Relaxed crystal structures

GeSiS3 (P21/c), relaxed in r2SCAN:
{"group": "P2_1/c", "cell": {"a": 7.87, "b": 10.06, "c": 6.589, "beta": 101.71}, "sites": [["Si", "4e", 0.3057, 0.213, 0.1675], ["Ge", "4e", 0.9441, 0.121, 0.2266], ["S", "4e", 0.475, 0.2276, -0.0479], ["S", "4e", 0.2063, 0.0198, 0.1914], ["S", "4e", 0.075, 0.3304, 0.1134]]}

Ge2S3 (P21/c), relaxed in r2SCAN:
{"group": "P2_1/c", "cell": {"a": 7.339, "b": 10.902, "c": 6.772, "beta": 107.58}, "sites": [["Ge", "4e", 0.1222, 0.0352, 0.2708], ["Ge", "4e", 0.2997, 0.7271, 0.4794], ["S", "4e", 0.0404, 0.66, 0.8866], ["S", "4e", 0.2075, 0.5304, 0.4419], ["S", "4e", 0.503, 0.7408, 0.7988]]}

Ge2S3 (P-31m), relaxed in r2SCAN:
{"group": "P-31m", "cell": {"a": 6.218, "c": 7.779}, "sites": [["Ge", "4h", "1/3", "2/3", 0.1573], ["S", "6k", 0.3378, 0, 0.2683]]}

Ge2SeS2 (P21/c), relaxed in r2SCAN:
{"group": "P2_1/c", "cell": {"a": 7.475, "b": 11.172, "c": 6.798, "beta": 107.3}, "sites": [["Ge", "4e", 0.1258, 0.0299, 0.2776], ["Ge", "4e", 0.3081, 0.7267, 0.4692], ["S", "4e", 0.0522, 0.6645, 0.8791], ["Se", "4e", 0.2186, 0.5218, 0.4334], ["S", "4e", 0.5074, 0.743, 0.787]]}

SnGe3S6 (P21), relaxed in r2SCAN:
{"group": "P2_1", "cell": {"a": 7.433, "b": 10.872, "c": 6.805, "beta": 106.68}, "sites": [["Ge", "2a", 0.1227, 0.035, 0.0128], ["Sn", "2a", 0.8676, 0.9429, 0.456], ["Ge", "2a", 0.2998, 0.7192, 0.2289], ["Ge", "2a", 0.6996, 0.2711, 0.2671], ["S", "2a", 0.0419, 0.6634, 0.6477], ["S", "2a", 0.204, 0.5243, 0.1777], ["S", "2a", 0.4963, 0.7291, 0.5465], ["S", "2a", 0.9514, 0.3378, 0.8604], ["S", "2a", 0.7863, 0.4677, 0.3085], ["S", "2a", 0.4992, 0.255, 0.9524]]}

SnGe8S12 (P312), relaxed in r2SCAN:
{"group": "P312", "cell": {"a": 6.24, "c": 16.82}, "sites": [["Sn", "1c", "1/3", "2/3", 0], ["Ge", "2h", "1/3", "2/3", 0.1957], ["Ge", "2i", "2/3", "1/3", 0.0766], ["Ge", "2g", 0, 0, 0.4272], ["Ge", "2i", "2/3", "1/3", 0.4272], ["S", "6l", 0.3243, -0.0052, 0.1186], ["S", "6l", 0.3334, 0.0077, 0.6246]]}

Sn3Ge5S12 (P21), relaxed in r2SCAN:
{"group": "P2_1", "cell": {"a": 8.608, "b": 10.811, "c": 11.485, "beta": 95.68}, "sites": [["Ge", "2a", 0.067, 0.035, 0.9491], ["Sn", "2a", 0.5822, 0.057, 0.4487], ["Sn", "2a", 0.6659, 0.9372, 0.7963], ["Sn", "2a", 0.1644, 0.9428, 0.2961], ["Ge", "2a", 0.2638, 0.7184, 0.9664], ["Ge", "2a", 0.7696, 0.7194, 0.4656], ["Ge", "2a", 0.4832, 0.2741, 0.7831], ["Ge", "2a", 0.9813, 0.274, 0.2831], ["S", "2a", 0.3481, 0.6618, 0.3018], ["S", "2a", 0.8498, 0.664, 0.8022], ["S", "2a", 0.1893, 0.5223, 0.9851], ["S", "2a", 0.6965, 0.5246, 0.4849], ["S", "2a", 0.5191, 0.7249, 0.0276], ["S", "2a", 0.0244, 0.7337, 0.5263], ["S", "2a", 0.907, 0.335, 0.954], ["S", "2a", 0.3965, 0.3351, 0.4492], ["S", "2a", 0.5552, 0.4699, 0.7684], ["S", "2a", 0.048, 0.4705, 0.2586], ["S", "2a", 0.7262, 0.2594, 0.2232], ["S", "2a", 0.2274, 0.2628, 0.7244]]}

Ge2TeS3 (I-4), relaxed in r2SCAN:
{"group": "I-4", "cell": {"a": 8.371, "c": 18.617}, "sites": [["Ge", "2a", 0, 0, 0], ["Ge", "2b", 0, 0, 0.5], ["Ge", "2c", 0, 0.5, 0.25], ["Ge", "2d", 0, 0.5, 0.75], ["Ge", "8g", 0.267, 0.2597, 0.1315], ["Te", "8g", 0.2657, 0.9896, 0.0675], ["S", "8g", 0.223, 0.0135, 0.5662], ["S", "8g", 0.2263, 0.5306, 0.3121], ["S", "8g", 0.2417, 0.5094, 0.8026]]}

Ge5Te2S8 (I-4), relaxed in r2SCAN:
{"group": "I-4", "cell": {"a": 13.16, "c": 9.26}, "sites": [["Ge", "2a", 0, 0, 0], ["Ge", "2d", 0, 0.5, 0.75], ["Ge", "8g", 0.3999, 0.8028, -0.0098], ["Ge", "8g", 0.1118, 0.205, 0.2677], ["Te", "8g", 0.1624, 0.0403, 0.1409], ["S", "8g", 0.5331, 0.8613, 0.1193], ["S", "8g", 0.2581, 0.7501, 0.0998], ["S", "8g", 0.4672, 0.6664, 0.8844], ["S", "8g", 0.3475, 0.931, 0.8517]]}

Ge5TeS9 (P-4), relaxed in r2SCAN:
{"group": "P-4", "cell": {"a": 12.957, "c": 9.115}, "sites": [["Ge", "1a", 0, 0, 0], ["Ge", "1d", 0.5, 0.5, 0.5], ["Ge", "2g", 0, 0.5, 0.7497], ["Ge", "4h", 0.1109, 0.2098, 0.2653], ["Ge", "4h", 0.6002, 0.6957, 0.7523], ["Ge", "4h", 0.4043, 0.7974, 0.9988], ["Ge", "4h", 0.8951, 0.3055, 0.4922], ["Te", "4h", 0.1658, 0.0444, 0.1367], ["S", "4h", 0.6376, 0.5522, 0.6271], ["S", "4h", 0.5399, 0.8566, 0.126], ["S", "4h", 0.2664, 0.745, 0.1259], ["S", "4h", 0.4595, 0.6567, 0.8821], ["S", "4h", 0.3518, 0.9305, 0.8634], ["S", "4h", 0.0343, 0.36, 0.6172], ["S", "4h", 0.7507, 0.2499, 0.5999], ["S", "4h", 0.9612, 0.1697, 0.3756], ["S", "4h", 0.8406, 0.4421, 0.3654]]}

Ge9Te4S16 (I-4), relaxed in r2SCAN:
{"group": "I-4", "cell": {"a": 12.563, "c": 9.773}, "sites": [["Ge", "2d", 0, 0.5, 0.75], ["Ge", "8g", 0.3887, 0.8106, 0.003], ["Ge", "8g", 0.0993, 0.2037, 0.2717], ["Te", "8g", 0.1086, 0.0201, 0.1517], ["S", "8g", 0.5315, 0.855, 0.1279], ["S", "8g", 0.2472, 0.7506, 0.121], ["S", "8g", 0.4533, 0.6703, 0.8968], ["S", "8g", 0.3391, 0.9471, 0.8708]]}

Ge5Te2S8 (P-4), relaxed in r2SCAN:
{"group": "P-4", "cell": {"a": 8.648, "c": 15.109}, "sites": [["Ge", "1a", 0, 0, 0], ["Ge", "1d", 0.5, 0.5, 0.5], ["Ge", "4h", 0.082, 0.3141, 0.1883], ["Ge", "4h", 0.184, 0.5776, 0.3487], ["Te", "4h", 0.2232, 0.1141, 0.0923], ["S", "4h", 0.3755, 0.6847, 0.4258], ["S", "2g", 0, 0.5, 0.0973], ["S", "2g", 0, 0.5, 0.4416], ["S", "4h", 0.2842, 0.3853, 0.2705], ["S", "4h", 0.1135, 0.782, 0.2677]]}
